Relaxed structures: P63/mmc InGaO3(10-10) on Pnma SrZnO2(001)

1 cell of InGaO3(10-10) on 2 of SrZnO2(001), with [1-210] along [010]; the film is strained by +0.3% and −3.7% in the plane and +1.9% along its normal. The learned potential PET-MAD placed the film on the substrate, for up to three pairs of terminations. DFT then relaxed up to 6 Å on each side of the interface, with the rest of the substrate held and the rest of the film rigid, and the same atoms of each slab alone.

The interface (14 Ga, 14 In, 74 O, 16 Sr and 16 Zn atoms), relaxed in r2SCAN+rVV10:
134
Lattice="3.3329 0 0 0 11.5821 0 0 0 56" pbc="T T F"
O 2.5 4.408 6.875
O 2.5 10.199 6.875
Zn 0.834 3.937 7.573
Zn 0.834 9.729 7.573
Sr 2.5 0.884 7.828
Sr 2.5 6.675 7.828
O 0.832 2.442 8.874
O 0.832 8.233 8.874
O 0.831 5.423 9.198
O 0.831 11.214 9.198
Sr 2.5 3.903 10.313
Sr 2.5 9.694 10.313
Zn 0.834 1.105 10.436
Zn 0.834 6.896 10.436
O 2.501 1.493 11.412
O 2.501 7.284 11.412
O 0.833 4.286 12.299
O 0.833 10.077 12.299
Sr 0.833 1.783 13.331
Zn 2.5 4.606 13.316
Sr 0.833 7.574 13.331
Zn 2.5 10.398 13.316
O 2.5 0.29 14.586
O 2.5 6.081 14.586
O 2.5 3.185 14.758
O 2.5 8.976 14.758
Zn 2.5 1.711 16.028
Sr 0.833 4.679 16.014
Zn 2.5 7.502 16.028
Sr 0.833 10.47 16.014
O 0.833 1.391 17.045
O 0.833 7.182 17.045
O 2.5 4.4 17.958
O 2.5 10.191 17.958
Sr 2.5 1.112 18.99
Zn 0.833 4.08 18.976
Sr 2.5 6.903 18.99
Zn 0.833 9.871 18.976
O 0.833 2.606 20.245
O 0.833 8.397 20.245
O 0.833 5.501 20.417
O 0.833 11.292 20.417
Zn 0.833 1.185 21.687
Sr 2.5 4.008 21.673
Zn 0.833 6.976 21.687
Sr 2.5 9.799 21.673
O 2.5 1.505 22.704
O 2.5 7.296 22.704
O 0.83 4.341 23.54
O 0.831 10.075 23.699
Zn 2.493 4.6 24.536
Sr 0.781 7.587 24.637
Sr 0.882 1.761 24.662
Zn 2.494 10.388 24.72
O 2.42 6.092 25.817
O 2.553 3.156 25.908
O 2.583 0.251 26.025
O 2.443 8.966 26.194
Sr 0.777 4.673 27.088
Zn 2.668 1.638 27.43
Zn 2.343 7.407 27.374
Sr 0.81 10.358 27.464
O 1.047 2.436 28.175
O 0.665 7.076 28.265
O 2.428 0.108 28.973
O 2.109 4.925 29.32
Ga 1.73 3.167 29.711
In 0.523 6.206 30.205
O 0.573 9.234 30.414
In 0.596 0.021 30.472
O 0.049 2.808 30.581
O 2.212 7.073 31.243
Ga 2.236 8.994 31.333
O 2.241 10.911 31.566
O 0.547 5.034 32.175
O 0.602 1.25 32.475
Ga 0.429 3.128 32.468
In 2.209 6.015 33.258
O 2.224 8.867 33.306
In 2.244 0.243 33.427
O 2.137 3.249 33.411
O 0.549 6.979 34.272
Ga 0.556 8.899 34.293
O 0.567 10.802 34.373
O 2.219 1.241 35.303
Ga 2.218 3.153 35.314
O 2.218 5.066 35.305
In 0.553 0.259 36.285
O 0.552 3.154 36.3
In 0.551 6.049 36.287
O 0.551 8.945 36.267
O 2.218 7.032 37.266
Ga 2.218 8.945 37.254
O 2.22 10.858 37.267
O 0.553 1.241 38.235
Ga 0.552 3.153 38.245
O 0.552 5.066 38.237
In 2.22 0.259 39.216
O 2.218 3.154 39.231
In 2.218 6.049 39.218
O 2.218 8.945 39.199
O 0.551 7.032 40.198
Ga 0.551 8.945 40.186
O 0.553 10.858 40.198
O 2.219 1.241 41.167
Ga 2.218 3.153 41.177
O 2.218 5.066 41.169
In 0.553 0.259 42.148
In 0.551 6.049 42.15
O 0.551 8.945 42.13
O 0.552 3.154 42.163
O 2.218 7.032 43.13
Ga 2.218 8.945 43.118
O 2.22 10.858 43.13
O 0.552 1.249 44.076
O 0.552 5.026 44.11
Ga 0.552 3.142 44.159
O 2.22 8.951 45.012
In 2.219 0.387 45.117
In 2.218 6.067 45.064
O 2.217 2.989 45.197
Ga 0.553 8.948 45.897
O 0.552 7.056 46.017
O 0.553 10.883 45.998
O 2.22 5.096 46.944
Ga 2.22 3.138 47.21
O 2.219 1.153 47.316
O 0.554 9.005 47.808
In 0.554 5.883 47.978
O 0.553 3.438 48.054
In 0.554 11.528 48.078
Ga 2.22 8.795 48.684
O 2.22 6.979 48.962
O 2.221 10.61 49.14

The strained slab of P63/mmc InGaO3(10-10) alone (14 Ga, 14 In and 42 O atoms), relaxed in r2SCAN+rVV10:
70
Lattice="3.3329 0 0 0 11.5821 0 0 0 33.6" pbc="T T F"
O 2.204 4.848 6.899
O 2.204 1.22 7.045
Ga 2.204 3.033 7.33
In 0.537 5.778 7.949
In 0.537 0.151 8.046
O 0.537 9.219 7.981
O 0.537 3.205 8.204
O 2.203 6.966 8.717
Ga 2.203 8.951 8.811
O 2.203 10.915 9.058
O 0.537 1.283 10.004
O 0.536 5.103 10.012
Ga 0.537 3.174 10.116
O 2.203 8.811 10.82
In 2.203 6.188 10.905
In 2.203 0.286 10.956
O 2.203 3.178 11
O 0.536 7.062 11.936
Ga 0.536 8.95 11.855
O 0.537 10.831 11.907
O 2.203 1.261 12.887
Ga 2.202 3.173 12.897
O 2.202 5.086 12.889
In 0.537 0.279 13.868
O 0.536 3.174 13.884
In 0.535 6.069 13.87
O 0.535 8.965 13.851
O 2.202 7.053 14.85
Ga 2.202 8.965 14.838
O 2.204 10.878 14.85
O 0.537 1.261 15.819
Ga 0.536 3.173 15.829
O 0.536 5.086 15.821
In 2.204 0.279 16.8
O 2.202 3.174 16.815
In 2.202 6.069 16.802
O 2.202 8.965 16.782
O 0.535 7.053 17.782
Ga 0.535 8.965 17.77
O 0.537 10.878 17.782
O 2.203 1.261 18.751
Ga 2.202 3.173 18.761
O 2.202 5.086 18.753
In 0.537 0.279 19.732
O 0.536 3.174 19.747
In 0.535 6.069 19.734
O 0.535 8.965 19.714
O 2.202 7.053 20.713
Ga 2.202 8.965 20.701
O 2.204 10.878 20.714
O 0.536 1.269 21.66
Ga 0.536 3.162 21.743
O 0.536 5.046 21.693
In 2.202 6.087 22.648
O 2.204 8.971 22.596
In 2.203 0.407 22.701
O 2.201 3.009 22.78
Ga 0.537 8.969 23.481
O 0.536 7.077 23.601
O 0.537 10.904 23.582
O 2.204 5.116 24.528
Ga 2.204 3.158 24.794
O 2.203 1.173 24.9
O 0.538 9.025 25.391
O 0.537 3.458 25.638
In 0.538 5.904 25.562
In 0.538 11.549 25.662
Ga 2.204 8.815 26.267
O 2.204 6.999 26.546
O 2.205 10.63 26.724
